Relaxed structures from a DFT study of the reaction MoO2Cl2* → MoO2Cl* + Cl* on Mo(110) precovered with 5.3 Cl per nm²

They can include metastable forms and reference structures, such as a clean host or a free molecule. Learned potentials proposed many of the starting structures, and made any amorphous part.

A slab (Cl6Mo64), relaxed in rev-vdW-DF2 with the first 32 atoms held:
70
Lattice="10.9074 0 0 -3.6358 10.2836 0 0 0 25" pbc="T T F"
Mo 0 0 6
Mo 2.727 0 6
Mo 5.454 0 6
Mo 8.181 0 6
Mo -0.909 2.571 6
Mo 1.818 2.571 6
Mo 4.545 2.571 6
Mo 7.272 2.571 6
Mo -1.818 5.142 6
Mo 0.909 5.142 6
Mo 3.636 5.142 6
Mo 6.363 5.142 6
Mo -2.727 7.713 6
Mo 0 7.713 6
Mo 2.727 7.713 6
Mo 5.454 7.713 6
Mo 0.909 1.285 8.226
Mo 3.636 1.285 8.226
Mo 6.363 1.285 8.226
Mo 9.089 1.285 8.226
Mo 0 3.856 8.226
Mo 2.727 3.856 8.226
Mo 5.454 3.856 8.226
Mo 8.181 3.856 8.226
Mo -0.909 6.427 8.226
Mo 1.818 6.427 8.226
Mo 4.545 6.427 8.226
Mo 7.272 6.427 8.226
Mo -1.818 8.998 8.226
Mo 0.909 8.998 8.226
Mo 3.636 8.998 8.226
Mo 6.363 8.998 8.226
Mo 2.707 0 10.444
Mo 6.356 5.161 10.444
Mo 5.459 7.736 10.421
Mo 4.565 10.269 10.407
Mo 7.252 10.271 10.421
Mo 5.444 0.008 10.482
Mo -0.906 2.559 10.46
Mo 1.818 2.566 10.466
Mo 4.525 2.585 10.534
Mo 7.261 2.577 10.482
Mo -1.806 5.131 10.489
Mo 0.919 5.136 10.48
Mo 3.641 5.144 10.465
Mo -2.725 7.711 10.45
Mo 0.014 7.705 10.489
Mo 2.739 7.714 10.46
Mo 6.487 1.2 12.525
Mo 0.938 1.275 12.577
Mo 9.169 1.262 12.639
Mo 8.069 3.926 12.624
Mo 4.561 6.404 12.579
Mo 7.283 6.421 12.595
Mo -0.996 6.489 12.641
Mo 3.687 8.93 12.64
Mo -1.809 8.988 12.595
Mo 6.318 9.03 12.57
Mo 0.808 9.08 12.623
Mo -0.015 3.854 12.674
Mo 2.652 3.908 12.666
Mo 1.815 6.44 12.671
Mo 3.683 1.238 12.775
Mo 5.513 3.827 12.776
Cl 5.405 1.961 14.569
Cl 2.147 2.122 14.585
Cl 9.206 2.878 14.57
Cl 4.17 4.979 14.586
Cl 0.24 5.621 14.588
Cl 2.177 8.371 14.573
